Relaxed structures from a DFT study of the asymmetric 33° grain boundary (-1 -4 5 14)/(-1 -5 6 13) in hcp Ru

They can include metastable forms and reference structures, such as a clean host or a free molecule. Learned potentials proposed many of the starting structures, and made any amorphous part.

A form of the boundary (Ru230), relaxed in r2SCAN:
230
Lattice="8.3278 0 0.0079 -0.0068 12.4628 0.0022 3.1695 -0.379 30.5672" pbc="T T T"
Ru 2.297 3.855 0.134
Ru 6.463 5.931 0.128
Ru 2.74 1.186 0.386
Ru 6.905 3.262 0.39
Ru 3.177 10.979 0.644
Ru 7.347 0.595 0.659
Ru 3.608 8.305 0.911
Ru 7.782 10.39 0.907
Ru 4.053 5.638 1.174
Ru 8.218 7.722 1.176
Ru 4.486 2.967 1.44
Ru 0.332 5.04 1.426
Ru 4.941 0.297 1.705
Ru 0.772 2.369 1.701
Ru 1.212 12.165 1.947
Ru 5.377 10.087 1.955
Ru 5.797 7.417 2.207
Ru 1.651 9.498 2.218
Ru 6.238 4.742 2.478
Ru 2.082 6.825 2.499
Ru 2.511 4.16 2.748
Ru 6.685 2.073 2.756
Ru 2.968 1.48 2.998
Ru 7.126 11.876 3.008
Ru 7.57 9.214 3.258
Ru 3.422 11.264 3.259
Ru 7.984 6.526 3.498
Ru 3.84 8.619 3.509
Ru 8.43 3.859 3.779
Ru 4.27 5.935 3.802
Ru 0.552 1.183 4.037
Ru 4.723 3.244 4.044
Ru 1.023 10.976 4.309
Ru 5.15 0.604 4.38
Ru 1.449 8.307 4.584
Ru 5.595 10.415 4.555
Ru 6.023 7.742 4.791
Ru 1.888 5.645 4.86
Ru 2.32 2.989 5.081
Ru 6.457 5.033 5.075
Ru 2.753 0.259 5.331
Ru 6.893 2.398 5.383
Ru 7.371 12.116 5.6
Ru 3.217 10.056 5.681
Ru 3.676 7.417 5.884
Ru 7.828 9.512 5.857
Ru 8.207 6.841 6.025
Ru 4.098 4.744 6.145
Ru 8.595 4.173 6.35
Ru 4.516 2.165 6.476
Ru 0.85 1.489 6.584
Ru 5.001 11.859 6.754
Ru 5.458 9.231 6.878
Ru 1.269 11.183 6.928
Ru 5.794 6.536 7.044
Ru 1.738 8.593 7.292
Ru 6.257 3.904 7.537
Ru 6.917 1.123 7.612
Ru 2.176 3.433 7.604
Ru 2.978 0.661 7.867
Ru 7.148 10.88 7.972
Ru 0.969 6.028 8.056
Ru 3.283 6.123 8.131
Ru 7.659 8.278 8.097
Ru 3.397 10.309 8.423
Ru 8.878 0.184 8.82
Ru 4.901 8.087 9.011
Ru 4.003 3.72 9.075
Ru 5.386 1.629 9.242
Ru 6.754 6.035 9.267
Ru 8.491 4.069 9.418
Ru 9.161 10.089 9.513
Ru 1.954 2.09 9.802
Ru 2.489 8.033 9.88
Ru 3.69 -0.075 10.093
Ru 5.422 10.439 10.152
Ru 4.343 5.938 10.354
Ru 6.127 3.858 10.508
Ru 7.11 8.432 10.504
Ru 7.81 1.833 10.724
Ru 8.882 6.338 10.655
Ru 2.322 4.382 11.003
Ru 1.289 -0.121 11.122
Ru 2.993 10.253 11.224
Ru 4.063 2.366 11.338
Ru 5.837 0.304 11.483
Ru 4.751 8.316 11.557
Ru 7.589 10.761 11.695
Ru 6.534 6.257 11.827
Ru 9.349 8.722 11.934
Ru 8.275 4.204 12.032
Ru 2.784 6.708 12.271
Ru 1.7 2.219 12.369
Ru 3.458 0.166 12.633
Ru 4.583 4.65 12.576
Ru 6.312 2.618 12.809
Ru 5.205 10.618 12.798
Ru 8.061 0.625 13.048
Ru 6.967 8.588 13.109
Ru 1.491 11.006 13.311
Ru 8.718 6.551 13.354
Ru 2.149 4.541 13.615
Ru 3.219 9.016 13.555
Ru 4.992 6.997 13.83
Ru 3.895 2.473 13.923
Ru 6.76 4.951 14.092
Ru 5.647 0.457 14.153
Ru 8.493 2.931 14.368
Ru 7.403 10.91 14.358
Ru 1.905 0.896 14.634
Ru 9.148 8.852 14.641
Ru 2.581 6.844 14.91
Ru 3.683 11.329 14.87
Ru 5.428 9.313 15.109
Ru 4.339 4.821 15.196
Ru 7.181 7.268 15.369
Ru 6.091 2.776 15.456
Ru 7.836 0.76 15.694
Ru 8.938 5.245 15.654
Ru 2.372 3.237 15.923
Ru 9.614 11.193 15.93
Ru 4.116 1.179 16.206
Ru 3.026 9.158 16.196
Ru 5.872 11.632 16.411
Ru 4.759 7.138 16.473
Ru 7.624 9.616 16.641
Ru 6.527 5.092 16.734
Ru 9.371 7.548 16.949
Ru 8.3 3.074 17.009
Ru 2.801 5.538 17.21
Ru 10.028 1.084 17.253
Ru 4.553 3.501 17.455
Ru 3.458 11.464 17.517
Ru 6.314 1.471 17.766
Ru 5.207 9.471 17.756
Ru 8.061 11.923 17.932
Ru 6.936 7.439 17.988
Ru 9.82 9.87 18.196
Ru 8.735 5.381 18.293
Ru 3.245 7.885 18.532
Ru 2.17 3.367 18.63
Ru 4.986 5.832 18.738
Ru 3.931 1.328 18.869
Ru 6.768 3.773 19.008
Ru 5.683 11.785 19.081
Ru 7.456 9.723 19.226
Ru 8.526 1.836 19.34
Ru 10.23 12.21 19.442
Ru 9.198 7.707 19.561
Ru 3.709 10.256 19.84
Ru 2.638 5.751 19.909
Ru 4.409 3.657 20.06
Ru 5.392 8.231 20.056
Ru 7.176 6.151 20.21
Ru 6.097 1.65 20.412
Ru 7.829 12.164 20.471
Ru 9.03 4.056 20.684
Ru 9.565 9.999 20.762
Ru 2.358 2 21.051
Ru 3.028 8.02 21.146
Ru 4.766 6.055 21.297
Ru 6.133 10.46 21.322
Ru 7.517 8.369 21.489
Ru 6.619 4.002 21.553
Ru 2.641 11.905 21.744
Ru 8.122 1.78 22.141
Ru 8.237 5.966 22.433
Ru 3.86 3.811 22.467
Ru 10.55 6.061 22.508
Ru 4.371 1.209 22.592
Ru 8.542 11.429 22.698
Ru 5.262 8.185 23.028
Ru 9.343 8.656 22.96
Ru 4.602 10.966 22.952
Ru 9.781 3.496 23.272
Ru 5.725 5.553 23.52
Ru 10.251 0.906 23.637
Ru 6.061 2.858 23.686
Ru 6.518 0.23 23.811
Ru 10.669 10.6 23.981
Ru 7.004 9.924 24.088
Ru 2.924 7.916 24.215
Ru 7.421 7.345 24.419
Ru 3.312 5.248 24.54
Ru 3.692 2.577 24.707
Ru 7.843 4.672 24.68
Ru 8.303 2.033 24.883
Ru 4.149 -0.027 24.964
Ru 4.626 9.691 25.181
Ru 8.767 11.83 25.233
Ru 5.062 7.056 25.49
Ru 9.2 9.1 25.484
Ru 9.631 6.444 25.705
Ru 5.497 4.347 25.774
Ru 5.924 1.674 26.01
Ru 10.07 3.782 25.981
Ru 6.369 11.485 26.184
Ru 10.497 1.113 26.255
Ru 6.796 8.845 26.52
Ru 10.967 10.906 26.528
Ru 7.249 6.154 26.762
Ru 3.09 8.231 26.786
Ru 7.679 3.47 27.055
Ru 3.535 5.563 27.066
Ru 8.098 0.825 27.306
Ru 3.95 2.876 27.306
Ru 4.394 0.213 27.557
Ru 8.552 10.61 27.566
Ru 9.008 7.929 27.816
Ru 4.834 10.016 27.808
Ru 9.438 5.264 28.065
Ru 5.281 7.347 28.086
Ru 9.868 2.591 28.346
Ru 5.722 4.673 28.357
Ru 10.308 -0.075 28.617
Ru 6.142 2.002 28.609
Ru 10.748 9.72 28.864
Ru 6.579 11.792 28.859
Ru 11.187 7.049 29.138
Ru 7.033 9.122 29.124
Ru 3.302 4.367 29.388
Ru 7.466 6.451 29.391
Ru 3.737 1.7 29.657
Ru 7.911 3.784 29.654
Ru 8.342 1.11 29.92
Ru 4.172 11.494 29.905
Ru 4.615 8.827 30.174
Ru 8.779 10.903 30.178
Ru 5.056 6.158 30.436
Ru 9.222 8.234 30.43
